Relaxed structures: Pnnm NiSb2(010) on Fm-3m Li3Sb(110)

3 cells of NiSb2(010) on 2 of Li3Sb(110), with [101] along [001]; the film is strained by +3.0% and −2.1% in the plane and −0.4% along its normal. The learned potential PET-MAD placed the film on the substrate, for up to three pairs of terminations. DFT then relaxed up to 6 Å on each side of the interface, with the rest of the substrate held and the rest of the film rigid, and the same atoms of each slab alone.

The interface (60 Li, 12 Ni and 44 Sb atoms), relaxed in r2SCAN+rVV10:
116
Lattice="0 6.5257 0 -9.2287 0 0 0 0 48" pbc="T T F"
Li -9.223 1.407 6.845
Li -4.608 1.407 6.845
Sb -6.916 0.004 6.905
Sb -2.302 0.004 6.905
Li -9.222 5.12 6.852
Li -4.608 5.12 6.852
Li -6.914 3.261 7.174
Li -2.3 3.261 7.174
Sb -9.227 3.265 9.078
Sb -4.613 3.265 9.078
Li -4.617 0 9.187
Li -0.003 0 9.187
Li -6.92 1.572 9.205
Li -2.306 1.572 9.205
Li -6.921 4.956 9.204
Li -2.307 4.956 9.204
Sb -6.921 0 11.47
Sb -2.307 0 11.47
Li -4.614 1.631 11.47
Li 0 1.631 11.47
Li -6.921 3.263 11.47
Li -2.307 3.263 11.47
Li -4.614 4.894 11.47
Li 0 4.894 11.47
Li -4.614 0 13.777
Li 0 0 13.777
Li -6.921 1.631 13.777
Li -2.307 1.631 13.777
Sb -4.614 3.263 13.777
Sb 0 3.263 13.777
Li -6.921 4.894 13.777
Li -2.307 4.894 13.777
Sb -6.921 0 16.085
Sb -2.307 0 16.085
Li -4.614 1.631 16.085
Li 0 1.631 16.085
Li -6.921 3.263 16.085
Li -2.307 3.263 16.085
Li -4.614 4.894 16.085
Li 0 4.894 16.085
Li -4.614 0 18.392
Li 0 0 18.392
Li -6.921 1.631 18.392
Li -2.307 1.631 18.392
Sb -4.614 3.263 18.392
Sb 0 3.263 18.392
Li -6.921 4.894 18.392
Li -2.307 4.894 18.392
Sb -6.921 0 20.699
Sb -2.307 0 20.699
Li -4.614 1.631 20.699
Li 0 1.631 20.699
Li -6.921 3.263 20.699
Li -2.307 3.263 20.699
Li -4.614 4.894 20.699
Li 0 4.894 20.699
Li -4.614 0 23.006
Li 0 0 23.006
Li -6.921 1.631 23.006
Li -2.307 1.631 23.006
Sb -4.614 3.263 23.006
Sb 0 3.263 23.006
Li -6.921 4.894 23.006
Li -2.307 4.894 23.006
Li -0.028 1.582 25.152
Li -9.2 4.901 25.24
Sb -6.979 0.06 25.308
Li -6.939 3.051 25.296
Li -2.359 3.298 25.321
Li -4.649 5.078 25.305
Sb -2.262 6.518 25.3
Li -4.598 1.494 25.404
Li -6.951 4.8 27.311
Sb -0.025 3.168 27.394
Sb -4.594 3.353 27.423
Li -0.068 0.123 27.465
Li -2.427 1.604 27.701
Li -2.297 4.88 27.72
Li -6.881 1.74 27.932
Li -5.186 5.13 29.527
Sb -8.017 4.316 29.801
Sb -1.625 0.056 29.981
Sb -4.773 2.215 30.068
Ni -7.077 2.314 31.043
Ni -3.905 0.115 31.087
Ni -0.915 4.431 31.1
Sb -0.274 2.064 31.712
Sb -3.309 4.281 31.736
Sb -6.366 0.031 31.815
Sb -6.359 3.286 33.214
Sb -0.185 5.457 33.232
Sb -3.269 1.099 33.26
Ni -0.872 1.232 34.097
Ni -3.965 3.407 34.089
Ni -7.022 5.607 34.102
Sb -7.709 1.409 34.935
Sb -1.542 3.562 34.942
Sb -4.621 5.734 34.944
Sb -1.566 0.277 36.342
Sb -4.642 2.452 36.342
Sb -7.718 4.627 36.342
Ni -3.971 0.138 37.203
Ni -7.047 2.313 37.203
Ni -0.895 4.489 37.203
Sb -6.37 0.007 38.035
Sb -0.218 2.182 38.035
Sb -3.294 4.357 38.035
Sb -3.411 0.928 39.636
Sb -6.487 3.103 39.636
Sb -0.335 5.279 39.636
Ni -0.932 1.173 40.14
Ni -4.008 3.348 40.14
Ni -7.084 5.524 40.14
Sb -7.901 1.105 41.24
Sb -1.748 3.28 41.24
Sb -4.825 5.455 41.24

The strained slab of Pnnm NiSb2(010) alone (12 Ni and 24 Sb atoms), relaxed in r2SCAN+rVV10:
36
Lattice="0 6.5257 0 -9.2287 0 0 0 0 25.6" pbc="T T F"
Sb -1.756 0.016 7.238
Sb -4.832 2.191 7.238
Sb -7.909 4.366 7.239
Ni -4.024 0.068 8.305
Ni -7.1 2.243 8.305
Ni -0.948 4.418 8.305
Sb -0.33 2.024 8.838
Sb -3.406 4.199 8.838
Sb -6.482 6.374 8.838
Sb -3.25 1.143 10.372
Sb -6.326 3.318 10.372
Sb -0.174 5.493 10.372
Ni -0.87 1.251 11.253
Ni -3.946 3.426 11.253
Ni -7.022 5.601 11.253
Sb -7.695 1.4 12.095
Sb -1.542 3.575 12.095
Sb -4.619 5.75 12.095
Sb -1.549 0.299 13.492
Sb -4.625 2.474 13.492
Sb -7.701 4.649 13.492
Ni -3.954 0.16 14.352
Ni -7.03 2.335 14.352
Ni -0.878 4.511 14.352
Sb -6.353 0.029 15.184
Sb -0.201 2.204 15.184
Sb -3.277 4.379 15.184
Sb -3.394 0.95 16.785
Sb -6.47 3.125 16.785
Sb -0.318 5.301 16.785
Ni -0.915 1.195 17.29
Ni -3.991 3.37 17.29
Ni -7.067 5.545 17.29
Sb -7.884 1.127 18.39
Sb -1.731 3.302 18.39
Sb -4.808 5.478 18.39
